Relaxed point defects in AgZn2InO4 (I-42m)

Each is one defect in a periodic cell, named by the atoms that it adds and removes. Nearby atoms may have rearranged, and its site needn't be the most stable one. Unless it was free, the lattice is the bulk crystal's, which may come from another functional.

One O vacancy (Ag8In8O31Zn16, charge +2), loosely relaxed in r2SCAN:
63
Lattice="-9.5157 0 0 0 -9.5157 0 -4.7578 -4.7578 9.728" pbc="T T T"
Ag -4.751 -0.118 0.029
In -7.146 -7.222 0.052
Ag -0.056 -4.864 0.083
O -1.315 -8.146 1.344
O -8.166 -1.26 1.341
O -3.485 -6.07 1.42
O -6.049 -3.473 1.357
O -1.264 -3.383 1.4
O -6.005 -8.206 1.48
O -8.157 -6.107 1.499
O -3.39 -1.258 1.453
Zn -6.774 -9.79 2.188
Zn -9.805 -6.76 2.169
Zn -2.477 -4.636 2.347
Zn -4.724 -2.421 2.399
Zn -9.456 -2.313 2.439
Zn -2.335 -9.437 2.479
Zn -7.059 -4.747 2.478
Zn -4.708 -7.13 2.556
O -8.424 -3.669 3.43
O -5.797 -10.695 3.536
O -10.381 -10.382 3.474
O -10.727 -5.685 3.464
O -3.683 -3.642 3.521
O -3.589 -8.391 3.58
O -5.909 -5.922 3.596
Ag -11.794 -11.735 4.717
Ag -7.384 -7.336 4.68
In -4.699 -9.554 4.874
Ag -11.43 -7.182 4.894
In -4.725 -4.796 4.887
In -9.547 -4.644 4.855
Ag -7.241 -11.922 4.969
In -9.492 -9.371 5.023
O -5.931 -8.411 6.097
O -8.467 -5.92 6.109
O -3.566 -5.946 6.151
O -5.839 -3.712 6.241
O -10.672 -3.62 6.238
O -3.692 -10.68 6.27
O -8.448 -10.547 6.331
O -10.686 -8.484 6.463
Zn -4.763 -7.16 7.173
Zn -7.184 -4.79 7.205
Zn -4.78 -11.96 7.322
Zn -9.586 -11.874 7.31
Zn -7.091 -9.471 7.326
Zn -9.532 -7.089 7.35
Zn -11.944 -4.76 7.274
Zn -11.997 -9.627 7.393
O -6.054 -6.065 8.207
O -8.294 -13.043 8.28
O -6.079 -10.828 8.34
O -13.118 -8.278 8.34
O -8.178 -8.136 8.333
O -13.007 -13.027 8.392
O -10.838 -10.83 8.438
O -10.86 -6.036 8.35
In -7.27 -11.906 9.66
Ag -9.384 -9.492 9.674
In -11.94 -7.229 9.663
In -7.076 -7.047 9.715
Ag -4.896 -4.85 9.724

One O vacancy (Ag8In8O31Zn16, charge +1, atomic moments summing to 0.8 μB), loosely relaxed in r2SCAN:
63
Lattice="-9.5157 0 0 0 -9.5157 0 -4.7578 -4.7578 9.728" pbc="T T T"
In -7.164 -7.214 0.041
Ag -4.828 -0.094 0.04
Ag -0.118 -0.062 0.037
Ag -0.029 -4.84 0.054
O -1.306 -8.153 1.392
O -3.488 -6.069 1.402
O -6.049 -3.471 1.372
O -1.266 -3.394 1.396
O -8.166 -1.271 1.372
O -3.405 -1.254 1.434
O -6.055 -8.219 1.486
O -8.174 -6.095 1.481
Zn -6.885 -9.727 2.333
Zn -9.73 -6.852 2.287
Zn -2.462 -4.658 2.358
Zn -4.707 -2.418 2.399
Zn -2.345 -9.467 2.498
Zn -4.73 -7.126 2.513
Zn -7.081 -4.741 2.474
Zn -9.469 -2.336 2.458
O -5.755 -10.694 3.532
O -10.434 -10.447 3.489
O -3.628 -8.397 3.547
O -10.694 -5.681 3.462
O -8.4 -3.657 3.467
O -3.693 -3.67 3.519
O -5.921 -5.928 3.573
Ag -7.421 -7.419 4.477
Ag -11.805 -11.77 4.748
Ag -7.27 -11.765 4.946
In -4.708 -9.531 4.899
In -9.363 -9.358 4.907
Ag -11.568 -7.169 4.889
In -4.774 -4.79 4.882
In -9.521 -4.684 4.87
O -5.929 -8.389 6.121
O -8.4 -5.93 6.1
O -3.628 -5.909 6.18
O -5.88 -3.668 6.214
O -3.68 -10.656 6.285
O -10.65 -3.654 6.252
O -8.485 -10.558 6.381
O -10.61 -8.503 6.364
Zn -4.773 -7.165 7.207
Zn -7.169 -4.792 7.211
Zn -9.579 -11.898 7.327
Zn -4.786 -11.947 7.308
Zn -11.913 -9.593 7.349
Zn -7.107 -9.472 7.313
Zn -9.504 -7.118 7.279
Zn -11.939 -4.775 7.274
O -6.031 -6.04 8.247
O -8.277 -13.062 8.318
O -6.078 -10.826 8.346
O -13.057 -8.264 8.33
O -8.166 -8.13 8.337
O -10.835 -6.067 8.315
O -13.014 -13.029 8.374
O -10.832 -10.839 8.446
In -7.233 -11.92 9.681
Ag -9.401 -9.456 9.663
In -11.916 -7.201 9.679
In -7.076 -7.043 9.721

One Ag vacancy (Ag7In8O32Zn16, charge -1), relaxed in r2SCAN:
63
Lattice="-9.5157 0 0 0 -9.5157 0 -4.7578 -4.7578 9.728" pbc="T T T"
Ag -4.749 -4.759 0.003
O -3.405 -6.112 1.32
O -6.114 -3.406 1.314
O -1.231 -8.288 1.417
O -6.088 -8.238 1.388
O -8.24 -6.086 1.392
O -1.274 -3.424 1.389
O -3.427 -1.276 1.387
O -8.294 -1.225 1.409
Zn -2.357 -4.777 2.347
Zn -4.78 -2.361 2.347
Zn -7.191 -9.514 2.449
Zn -4.738 -7.158 2.353
Zn -7.156 -4.734 2.356
Zn -2.329 -9.521 2.453
Zn -9.519 -7.183 2.45
Zn -9.516 -2.325 2.457
O -3.698 -3.695 3.35
O -5.839 -10.605 3.449
O -5.819 -5.817 3.355
O -3.691 -8.436 3.457
O -10.601 -5.824 3.459
O -8.427 -3.677 3.459
O -10.625 -10.622 3.58
O -8.411 -8.405 3.572
Ag -11.784 -7.254 4.842
In -4.754 -4.756 4.786
Ag -7.241 -11.785 4.865
In -9.512 -9.515 4.926
In -4.765 -9.525 4.854
Ag -7.015 -7.019 4.872
In -9.514 -4.752 4.858
Ag -2.495 -2.512 4.865
O -3.652 -5.861 6.14
O -5.855 -3.652 6.144
O -3.668 -10.59 6.249
O -5.847 -8.45 6.254
O -8.446 -5.843 6.255
O -10.587 -3.668 6.259
O -8.45 -10.575 6.359
O -10.574 -8.449 6.351
Zn -4.75 -11.942 7.265
Zn -4.763 -7.089 7.255
Zn -11.948 -4.75 7.265
Zn -7.085 -4.759 7.26
Zn -9.531 -11.91 7.364
Zn -11.912 -9.531 7.352
Zn -7.115 -9.498 7.373
Zn -9.499 -7.115 7.365
O -13.045 -13.041 8.307
O -8.184 -13.001 8.324
O -6.026 -10.847 8.33
O -13.002 -8.186 8.314
O -10.851 -6.028 8.322
O -5.985 -5.985 8.297
O -10.862 -10.857 8.39
O -8.169 -8.165 8.395
In -12.005 -12.002 9.713
In -7.017 -12.015 9.725
Ag -14.264 -9.512 9.727
In -12.018 -7.02 9.719
In -7.016 -7.019 9.71
Ag -9.519 -4.764 9.723

One Zn vacancy (Ag8In8O32Zn15, charge -2), loosely relaxed in r2SCAN:
63
Lattice="-9.5157 0 0 0 -9.5157 0 -4.7578 -4.7578 9.728" pbc="T T T"
Ag -9.284 -9.28 0.013
Ag -0.09 -5.213 0.019
In -7.239 -2.467 0.021
In -2.291 -2.237 0.002
In -7.177 -7.154 0.055
O -1.542 -8.64 1.106
O -6.015 -8.278 1.348
O -3.486 -6.039 1.295
O -8.03 -5.804 1.286
O -1.236 -3.44 1.308
O -6.058 -3.425 1.405
O -8.255 -1.32 1.404
O -3.5 -1.336 1.401
Zn -2.435 -4.67 2.285
Zn -7.116 -9.563 2.413
Zn -4.718 -7.162 2.372
Zn -4.776 -2.374 2.425
Zn -2.443 -9.553 2.505
Zn -7.074 -4.721 2.516
Zn -9.532 -2.397 2.475
O -3.71 -3.653 3.425
O -10.638 -10.638 3.528
O -5.793 -10.614 3.477
O -3.649 -8.369 3.525
O -5.761 -5.871 3.459
O -8.391 -3.633 3.544
O -10.939 -5.583 3.608
O -8.107 -8.617 3.727
In -9.534 -9.474 4.838
In -4.842 -9.408 4.845
Ag -7.324 -6.878 4.815
In -9.531 -4.784 4.828
In -4.627 -4.834 4.84
Ag -11.428 -7.206 4.876
Ag -2.461 -2.464 4.928
Ag -7.131 -11.741 4.966
O -3.738 -10.539 6.201
O -5.905 -8.323 6.225
O -3.591 -5.936 6.226
O -5.801 -3.729 6.161
O -8.507 -10.546 6.306
O -10.577 -3.679 6.26
O -10.626 -8.526 6.383
O -8.511 -5.798 6.365
Zn -4.786 -11.891 7.188
Zn -7.189 -9.42 7.247
Zn -9.536 -11.893 7.302
Zn -4.744 -7.139 7.298
Zn -11.861 -4.794 7.262
Zn -7.09 -4.746 7.281
Zn -11.976 -9.589 7.368
Zn -9.556 -7.148 7.381
O -12.923 -12.916 8.202
O -6.139 -10.808 8.2
O -8.187 -12.944 8.264
O -5.955 -5.973 8.333
O -10.837 -10.857 8.357
O -13.092 -8.305 8.39
O -8.173 -8.138 8.386
O -10.888 -6.091 8.403
Ag -9.401 -4.776 9.63
In -7.094 -11.923 9.724
Ag -9.595 -9.443 9.658

One Zn vacancy (Ag8In8O32Zn15, charge -1, atomic moments summing to 0.9 μB), loosely relaxed in r2SCAN:
63
Lattice="-9.5157 0 0 0 -9.5157 0 -4.7578 -4.7578 9.728" pbc="T T T"
Ag -9.383 -9.24 0.013
In -2.393 -7.17 0.012
Ag -0.052 -5.157 0.023
In -7.135 -7.132 0.07
O -1.518 -8.553 1.188
O -3.509 -6.048 1.339
O -8.029 -5.791 1.292
O -1.25 -3.464 1.286
O -8.256 -1.307 1.347
O -6.009 -8.255 1.392
O -6.054 -3.421 1.387
O -3.491 -1.325 1.388
Zn -2.445 -4.673 2.295
Zn -7.112 -9.588 2.385
Zn -4.733 -7.149 2.448
Zn -9.522 -2.402 2.416
Zn -4.782 -2.36 2.407
Zn -2.442 -9.559 2.503
Zn -7.052 -4.707 2.514
O -3.733 -3.652 3.418
O -10.638 -10.669 3.502
O -5.797 -10.601 3.48
O -5.816 -5.875 3.528
O -8.394 -3.619 3.51
O -8.194 -8.631 3.635
O -3.626 -8.373 3.561
O -10.943 -5.565 3.633
In -9.536 -9.547 4.837
Ag -7.351 -7.084 4.826
In -9.535 -4.714 4.825
Ag -7.101 -11.794 4.95
In -4.798 -9.455 4.871
Ag -11.474 -7.174 4.871
In -4.641 -4.81 4.856
Ag -2.481 -2.46 4.896
O -3.714 -10.56 6.247
O -5.906 -8.353 6.218
O -3.591 -5.935 6.222
O -5.776 -3.707 6.209
O -8.481 -10.577 6.296
O -10.617 -8.519 6.325
O -8.46 -5.786 6.269
O -10.593 -3.655 6.268
Zn -9.537 -11.89 7.321
Zn -4.766 -11.89 7.263
Zn -7.186 -9.452 7.265
Zn -9.53 -7.124 7.308
Zn -4.753 -7.136 7.285
Zn -11.863 -4.786 7.266
Zn -7.095 -4.735 7.275
Zn -11.937 -9.575 7.369
O -8.205 -12.969 8.279
O -12.897 -12.931 8.262
O -6.138 -10.806 8.264
O -8.174 -8.121 8.333
O -5.967 -5.975 8.323
O -10.807 -10.825 8.377
O -13.092 -8.306 8.368
O -10.866 -6.106 8.352
Ag -9.512 -9.414 9.665
In -11.972 -7.221 9.715
In -7.069 -7.013 9.71
Ag -9.467 -4.779 9.652

One In vacancy (Ag8In7O32Zn16, charge -3), loosely relaxed in r2SCAN:
63
Lattice="-9.5157 0 0 0 -9.5157 0 -4.7578 -4.7578 9.728" pbc="T T T"
In -7.19 -7.246 0.027
Ag -0.17 -4.786 0.036
In -2.391 -2.218 0.041
Ag -9.51 -9.532 0.17
O -1.393 -8.139 1.314
O -8.212 -6.001 1.312
O -8.126 -1.368 1.349
O -6.029 -8.267 1.391
O -3.525 -6.02 1.37
O -5.961 -3.512 1.422
O -1.339 -3.409 1.363
O -3.543 -1.245 1.45
Zn -9.566 -7.095 2.368
Zn -7.07 -4.833 2.422
Zn -2.466 -4.671 2.396
Zn -9.499 -2.329 2.426
Zn -7.186 -9.544 2.508
Zn -2.39 -9.421 2.493
Zn -4.78 -7.149 2.457
Zn -4.765 -2.368 2.543
O -8.464 -8.342 3.233
O -10.619 -10.555 3.255
O -10.658 -5.752 3.387
O -8.404 -3.74 3.391
O -5.862 -5.902 3.529
O -5.893 -10.634 3.565
O -3.669 -8.354 3.554
O -3.647 -3.63 3.56
Ag -11.275 -11.741 4.85
In -9.521 -4.758 4.846
Ag -7.74 -11.753 4.885
In -4.75 -9.519 4.884
Ag -7.304 -7.682 4.864
Ag -11.331 -7.263 4.87
In -4.745 -4.795 4.862
O -5.884 -3.647 6.145
O -3.657 -10.678 6.196
O -8.396 -5.859 6.189
O -3.644 -5.896 6.218
O -5.768 -8.386 6.319
O -10.637 -3.743 6.313
O -8.413 -10.521 6.438
O -10.684 -8.444 6.464
Zn -4.764 -11.949 7.216
Zn -9.548 -11.814 7.242
Zn -9.499 -7.175 7.226
Zn -7.133 -4.733 7.209
Zn -11.945 -9.572 7.288
Zn -7.131 -9.454 7.309
Zn -11.922 -4.842 7.319
Zn -4.706 -7.097 7.356
O -13.037 -13.048 8.33
O -8.228 -12.969 8.268
O -6.018 -10.842 8.286
O -6.038 -5.967 8.337
O -10.899 -10.891 8.38
O -13.029 -8.258 8.422
O -8.159 -8.114 8.385
O -10.777 -6.049 8.38
Ag -9.513 -9.52 9.554
Ag -9.438 -14.211 9.69
In -7.212 -11.824 9.655
In -11.798 -7.236 9.721

One In vacancy (Ag8In7O32Zn16, charge -2, atomic moments summing to 0.9 μB), loosely relaxed in r2SCAN:
63
Lattice="-9.5157 0 0 0 -9.5157 0 -4.7578 -4.7578 9.728" pbc="T T T"
In -7.186 -7.25 0.025
In -2.38 -2.233 0.041
Ag -9.505 -9.538 0.139
Ag -0.134 -4.787 0.065
O -1.399 -8.145 1.287
O -8.118 -1.365 1.344
O -6.047 -8.26 1.428
O -8.209 -6.052 1.367
O -3.527 -6.01 1.383
O -5.97 -3.518 1.437
O -1.327 -3.396 1.394
O -3.521 -1.263 1.472
Zn -9.601 -7.12 2.362
Zn -7.08 -4.828 2.433
Zn -2.451 -4.678 2.404
Zn -9.474 -2.33 2.42
Zn -7.167 -9.567 2.498
Zn -2.395 -9.41 2.466
Zn -4.76 -7.148 2.462
Zn -4.771 -2.374 2.549
O -10.564 -10.497 3.257
O -8.507 -8.403 3.268
O -10.657 -5.771 3.396
O -8.412 -3.743 3.409
O -5.891 -10.635 3.579
O -3.658 -8.36 3.554
O -5.887 -5.93 3.572
O -3.624 -3.62 3.589
Ag -7.269 -7.549 4.743
Ag -11.358 -11.718 4.77
Ag -7.75 -11.759 4.897
In -4.731 -9.525 4.889
Ag -11.361 -7.257 4.901
In -9.522 -4.781 4.856
In -4.745 -4.786 4.889
O -3.643 -10.688 6.197
O -8.382 -5.887 6.178
O -3.632 -5.9 6.214
O -5.897 -3.64 6.157
O -5.799 -8.364 6.259
O -10.653 -3.712 6.259
O -8.424 -10.505 6.422
O -10.668 -8.46 6.46
Zn -4.773 -11.939 7.231
Zn -9.552 -11.811 7.232
Zn -9.492 -7.189 7.237
Zn -7.148 -4.736 7.22
Zn -11.937 -9.573 7.296
Zn -7.125 -9.448 7.289
Zn -4.714 -7.104 7.338
Zn -11.906 -4.832 7.309
O -13.028 -13.045 8.322
O -8.253 -12.969 8.272
O -6.017 -10.815 8.297
O -6.043 -5.977 8.328
O -10.894 -10.894 8.385
O -13.034 -8.259 8.413
O -8.149 -8.129 8.39
O -10.764 -6.045 8.377
In -7.23 -11.807 9.64
Ag -9.521 -9.514 9.553
Ag -9.436 -14.225 9.72
In -11.792 -7.24 9.709

One interstitial O atom (Ag8In8O33Zn16, charge -2), loosely relaxed in r2SCAN:
65
Lattice="-9.5157 0 0 0 -9.5157 0 -4.7578 -4.7578 9.728" pbc="T T T"
In -2.395 -7.24 0.004
Ag -0.287 -4.822 0.029
In -7.228 -2.438 0.035
In -2.438 -2.413 0.011
Ag -4.854 -0.213 0.001
In -7.141 -7.151 0.053
O -3.688 -3.664 1.02
O -1.116 -8.214 1.324
O -6.016 -8.215 1.406
O -8.228 -6.014 1.373
O -1.037 -3.281 1.389
O -8.149 -1.156 1.411
O -3.309 -1.014 1.367
O -3.409 -6.291 1.465
O -6.277 -3.431 1.503
Zn -2.479 -4.643 2.237
Zn -4.615 -2.457 2.265
Zn -9.477 -7.101 2.436
Zn -7.057 -9.478 2.499
Zn -2.259 -9.364 2.459
Zn -4.734 -7.188 2.505
Zn -7.194 -4.776 2.509
Zn -9.363 -2.279 2.504
O -10.619 -5.717 3.307
O -5.681 -10.631 3.356
O -10.465 -10.458 3.484
O -8.346 -8.343 3.537
O -5.844 -5.863 3.492
O -3.576 -8.396 3.603
O -8.404 -3.625 3.617
O -3.585 -3.617 3.684
Ag -11.702 -11.751 4.789
Ag -7.014 -11.71 4.817
In -4.641 -9.64 4.839
Ag -11.732 -6.949 4.821
In -9.677 -4.681 4.83
In -9.434 -9.419 4.931
In -4.761 -4.76 4.868
Ag -7.073 -7.032 5.059
O -5.781 -8.553 6.178
O -10.688 -8.438 6.246
O -8.586 -5.786 6.195
O -5.889 -3.698 6.245
O -8.457 -10.665 6.26
O -3.648 -10.699 6.303
O -3.716 -5.889 6.264
O -10.698 -3.674 6.319
Zn -7.22 -4.788 7.231
Zn -4.76 -11.984 7.307
Zn -9.528 -11.949 7.313
Zn -7.11 -9.565 7.274
Zn -11.949 -9.521 7.318
Zn -4.808 -7.206 7.268
Zn -9.579 -7.131 7.291
Zn -11.985 -4.779 7.326
O -8.133 -8.139 8.047
O -6.134 -6.093 8.241
O -8.267 -13.05 8.343
O -6.083 -10.915 8.298
O -10.849 -10.845 8.332
O -10.929 -6.113 8.32
O -13.004 -13.003 8.42
O -13.066 -8.278 8.361
Ag -9.64 -9.604 9.556
Ag -4.833 -5.025 9.669

One interstitial O atom (Ag8In8O33Zn16, charge -1, atomic moments summing to 0.9 μB), loosely relaxed in r2SCAN:
65
Lattice="-9.5157 0 0 0 -9.5157 0 -4.7578 -4.7578 9.728" pbc="T T T"
In -7.148 -7.149 0.031
Ag -0.343 -4.808 0.015
In -7.28 -2.413 0.016
In -2.395 -2.377 0.029
Ag -4.808 -0.331 0
O -3.647 -3.63 1.082
O -6.011 -8.24 1.348
O -8.243 -6.012 1.345
O -1.143 -8.201 1.356
O -3.485 -6.229 1.353
O -6.229 -3.508 1.371
O -1.036 -3.286 1.406
O -8.175 -1.176 1.417
O -3.298 -1.025 1.404
Zn -2.449 -4.638 2.294
Zn -4.636 -2.442 2.305
Zn -9.467 -7.092 2.437
Zn -7.073 -9.462 2.459
Zn -2.266 -9.354 2.499
Zn -4.746 -7.2 2.454
Zn -7.205 -4.768 2.47
Zn -9.376 -2.276 2.537
O -5.711 -10.625 3.345
O -10.629 -5.721 3.324
O -5.84 -5.855 3.434
O -10.48 -10.456 3.509
O -8.348 -8.344 3.529
O -3.605 -8.363 3.593
O -8.382 -3.631 3.608
O -3.615 -3.619 3.693
Ag -11.697 -11.795 4.795
Ag -7.003 -11.704 4.846
In -4.66 -9.622 4.83
In -9.648 -4.689 4.842
In -9.425 -9.412 4.935
Ag -11.709 -6.972 4.851
In -4.786 -4.792 4.867
Ag -7.055 -7.014 5.008
O -5.816 -8.547 6.174
O -8.566 -5.819 6.202
O -5.891 -3.709 6.247
O -8.46 -10.656 6.273
O -3.642 -10.678 6.282
O -10.668 -8.443 6.27
O -3.714 -5.896 6.261
O -10.669 -3.679 6.332
Zn -7.219 -4.788 7.239
Zn -4.752 -11.977 7.274
Zn -9.531 -11.936 7.332
Zn -7.111 -9.566 7.278
Zn -11.937 -9.533 7.321
Zn -4.801 -7.222 7.251
Zn -9.575 -7.124 7.302
Zn -11.986 -4.775 7.311
O -8.203 -8.212 8.154
O -6.133 -6.117 8.236
O -6.074 -10.922 8.291
O -10.941 -6.104 8.323
O -8.28 -13.063 8.353
O -13.001 -12.992 8.395
O -10.784 -10.776 8.4
O -13.073 -8.296 8.355
Ag -9.54 -9.531 9.63
In -7.136 -12.021 9.719
Ag -4.841 -4.968 9.654

One interstitial Ag atom (Ag9In8O32Zn16, charge +1), loosely relaxed in r2SCAN:
65
Lattice="-9.5157 0 0 0 -9.5157 0 -4.7578 -4.7578 9.728" pbc="T T T"
Ag -4.837 -9.424 0.03
Ag -9.461 -4.878 0.031
In -7.207 -2.353 0
Ag -0.027 -0.268 0.02
In -7.178 -7.206 0.097
Ag -4.79 -4.822 1.287
O -1.23 -3.421 1.345
O -1.227 -8.297 1.364
O -3.447 -1.239 1.358
O -6.075 -8.234 1.516
O -3.299 -6.244 1.5
O -8.222 -6.094 1.489
O -6.212 -3.346 1.503
O -8.198 -1.269 1.471
Zn -2.233 -4.737 2.38
Zn -4.758 -2.239 2.408
Zn -2.331 -9.527 2.45
Zn -9.536 -7.209 2.467
Zn -9.519 -2.341 2.478
Zn -7.168 -9.516 2.554
Zn -4.723 -7.275 2.562
Zn -7.262 -4.762 2.557
O -3.684 -3.682 3.319
O -5.838 -10.595 3.522
O -10.587 -5.854 3.451
O -5.788 -5.804 3.461
O -10.643 -10.64 3.553
O -8.48 -8.454 3.572
O -3.578 -8.475 3.565
O -8.481 -3.63 3.551
Ag -7.045 -7.136 4.818
In -4.696 -4.699 4.84
Ag -2.448 -2.565 4.844
Ag -7.212 -11.79 4.934
In -4.707 -9.565 4.888
In -9.578 -9.54 4.932
Ag -11.744 -7.13 4.936
In -9.582 -4.757 4.868
O -5.787 -8.448 6.228
O -8.425 -5.832 6.174
O -3.652 -5.824 6.221
O -5.827 -3.644 6.195
O -3.67 -10.694 6.252
O -10.646 -3.716 6.293
O -8.49 -10.576 6.373
O -10.622 -8.473 6.382
Zn -4.769 -7.097 7.229
Zn -7.128 -4.748 7.178
Zn -9.526 -12.021 7.314
Zn -4.738 -11.963 7.329
Zn -12.066 -9.536 7.328
Zn -7.016 -9.524 7.276
Zn -9.522 -6.993 7.269
Zn -11.954 -4.749 7.36
O -8.066 -8.063 8.228
O -6.069 -6.011 8.234
O -8.197 -13.043 8.316
O -10.982 -10.979 8.29
O -6.043 -10.85 8.336
O -13.058 -8.191 8.349
O -10.831 -6.041 8.37
O -13.048 -13.043 8.455
Ag -9.554 -9.47 8.481
In -7.083 -12 9.701
In -7.075 -7.057 9.725

One interstitial Ag atom (Ag9In8O32Zn16, charge +2, atomic moments summing to 1 μB), loosely relaxed in r2SCAN:
65
Lattice="-9.5157 0 0 0 -9.5157 0 -4.7578 -4.7578 9.728" pbc="T T T"
Ag -4.834 -9.398 0.031
Ag -9.437 -4.872 0.027
In -2.311 -2.294 0.015
Ag -0.059 -0.236 0.026
In -7.203 -7.236 0.117
Ag -4.792 -4.809 1.286
O -1.222 -3.429 1.349
O -1.24 -8.276 1.376
O -3.454 -1.231 1.358
O -6.087 -8.253 1.529
O -3.33 -6.214 1.451
O -8.239 -6.106 1.498
O -6.194 -3.359 1.458
O -8.205 -1.264 1.462
Zn -2.207 -4.754 2.379
Zn -4.766 -2.217 2.409
Zn -2.33 -9.528 2.453
Zn -4.708 -7.306 2.538
Zn -9.54 -7.219 2.5
Zn -7.294 -4.745 2.532
Zn -9.524 -2.333 2.479
Zn -7.182 -9.529 2.577
O -3.7 -3.707 3.262
O -5.76 -5.773 3.368
O -5.858 -10.617 3.548
O -10.604 -5.873 3.485
O -10.643 -10.634 3.564
O -8.476 -8.455 3.608
O -3.569 -8.468 3.573
O -8.471 -3.61 3.558
Ag -7.013 -7.078 4.767
In -4.697 -4.707 4.815
Ag -2.497 -2.559 4.799
In -4.704 -9.571 4.888
In -9.568 -4.752 4.868
Ag -7.25 -11.773 4.997
In -9.581 -9.549 4.955
Ag -11.72 -7.186 4.985
O -5.806 -8.425 6.195
O -8.407 -5.838 6.168
O -3.657 -5.833 6.192
O -5.821 -3.644 6.173
O -3.657 -10.69 6.255
O -10.67 -3.699 6.256
O -8.514 -10.561 6.441
O -10.587 -8.507 6.466
Zn -4.77 -7.095 7.218
Zn -7.108 -4.751 7.178
Zn -9.544 -12.066 7.321
Zn -4.731 -11.968 7.319
Zn -6.983 -9.515 7.271
Zn -9.509 -6.975 7.276
Zn -11.96 -4.757 7.326
Zn -12.084 -9.542 7.356
O -6.074 -6.031 8.237
O -8.184 -13.05 8.309
O -10.949 -10.956 8.346
O -6.025 -10.844 8.326
O -13.062 -8.175 8.347
O -8.097 -8.1 8.272
O -13.036 -13.047 8.438
O -10.823 -6.021 8.357
Ag -9.514 -9.521 8.487
In -7.063 -11.998 9.681
In -11.972 -7.072 9.708

One interstitial Zn atom (Ag8In8O32Zn17, charge +2), loosely relaxed in r2SCAN:
65
Lattice="-9.5157 0 0 0 -9.5157 0 -4.7578 -4.7578 9.728" pbc="T T T"
In -7.259 -7.251 0.022
Ag -9.36 -9.464 0.09
In -2.214 -2.252 0.077
O -6.095 -8.311 1.36
O -1.281 -8.193 1.389
O -8.288 -6.087 1.384
O -3.39 -6.075 1.421
O -6.063 -3.406 1.41
O -8.187 -1.326 1.44
O -3.378 -1.228 1.441
O -1.198 -3.407 1.454
Zn -4.718 -4.731 1.598
Zn -4.741 -7.36 2.359
Zn -7.346 -4.729 2.392
Zn -4.769 -2.132 2.448
Zn -7.177 -9.522 2.508
Zn -2.281 -9.477 2.495
Zn -9.512 -7.179 2.499
Zn -2.125 -4.779 2.464
Zn -9.474 -2.313 2.554
O -5.741 -5.756 3.145
O -3.752 -3.756 3.194
O -3.651 -8.448 3.489
O -10.579 -10.571 3.592
O -5.884 -10.574 3.569
O -8.396 -8.4 3.575
O -10.562 -5.898 3.582
O -8.411 -3.642 3.551
Ag -6.965 -6.953 4.73
Ag -2.495 -2.523 4.732
In -4.769 -4.764 4.764
In -4.753 -9.478 4.903
In -9.472 -4.766 4.921
Ag -7.307 -11.745 5.018
In -9.498 -9.464 4.963
Ag -11.819 -7.358 4.957
O -3.656 -5.835 6.12
O -5.841 -3.656 6.118
O -3.633 -10.621 6.195
O -5.839 -8.325 6.22
O -8.327 -5.844 6.243
O -10.623 -3.644 6.207
O -8.478 -10.493 6.456
O -10.517 -8.425 6.452
Zn -4.764 -11.907 7.199
Zn -11.93 -4.748 7.212
Zn -9.535 -11.978 7.312
Zn -11.982 -9.521 7.306
Zn -7.011 -9.431 7.315
Zn -9.445 -6.989 7.348
Zn -4.737 -7.045 7.266
Zn -7.05 -4.728 7.274
O -13.026 -12.995 8.244
O -8.174 -12.977 8.315
O -6.001 -10.806 8.292
O -12.993 -8.165 8.313
O -10.836 -5.979 8.314
O -10.926 -10.913 8.373
O -8.072 -8.069 8.409
O -5.957 -5.952 8.365
Ag -9.502 -9.488 8.768
In -7.075 -11.889 9.681
Ag -4.752 -9.472 9.704
In -11.9 -7.089 9.693
Ag -9.434 -4.807 9.706

One interstitial In atom (Ag8In9O32Zn16, charge +3), loosely relaxed in r2SCAN:
65
Lattice="-9.5157 0 0 0 -9.5157 0 -4.7578 -4.7578 9.728" pbc="T T T"
In -2.234 -2.242 0.014
Ag -0.022 -0.262 0.04
In -7.277 -7.308 0.116
O -1.219 -8.268 1.37
In -4.774 -4.801 1.419
O -1.164 -3.4 1.351
O -3.403 -1.204 1.365
O -6.077 -8.291 1.482
O -3.306 -6.223 1.473
O -8.268 -6.102 1.471
O -6.206 -3.332 1.477
O -8.178 -1.252 1.49
Zn -2.047 -4.774 2.368
Zn -4.772 -2.069 2.407
Zn -2.274 -9.515 2.474
Zn -4.688 -7.452 2.516
Zn -9.527 -7.235 2.526
Zn -7.443 -4.716 2.52
Zn -9.501 -2.295 2.516
Zn -7.174 -9.511 2.613
O -5.729 -5.744 3.148
O -3.745 -3.767 3.064
O -10.554 -5.877 3.533
O -10.64 -10.64 3.602
O -5.852 -10.583 3.599
O -3.539 -8.492 3.603
O -8.45 -8.436 3.647
O -8.473 -3.57 3.619
Ag -6.986 -6.995 4.743
In -4.712 -4.735 4.74
Ag -2.562 -2.566 4.714
In -9.564 -4.73 4.934
In -4.681 -9.55 4.951
In -9.585 -9.533 4.985
Ag -11.656 -7.225 5.014
Ag -7.259 -11.682 5.063
O -3.669 -5.848 6.104
O -5.83 -3.665 6.083
O -5.832 -8.383 6.19
O -8.39 -5.85 6.19
O -10.727 -3.651 6.24
O -3.623 -10.719 6.263
O -8.555 -10.547 6.493
O -10.588 -8.525 6.512
Zn -4.744 -7.085 7.211
Zn -7.104 -4.717 7.177
Zn -4.754 -12.002 7.261
Zn -6.996 -9.497 7.264
Zn -9.506 -6.992 7.285
Zn -12.005 -4.765 7.267
Zn -9.594 -12.06 7.355
Zn -12.078 -9.564 7.4
O -6.042 -5.991 8.213
O -8.218 -13.055 8.319
O -6.049 -10.881 8.266
O -10.882 -6.034 8.297
O -13.073 -13.068 8.394
O -13.09 -8.199 8.367
O -8.09 -8.093 8.35
O -10.945 -10.943 8.467
Ag -9.501 -9.527 8.568
In -7.057 -12.019 9.663
Ag -4.786 -9.685 9.707
In -12.005 -7.058 9.691
Ag -9.61 -4.794 9.707
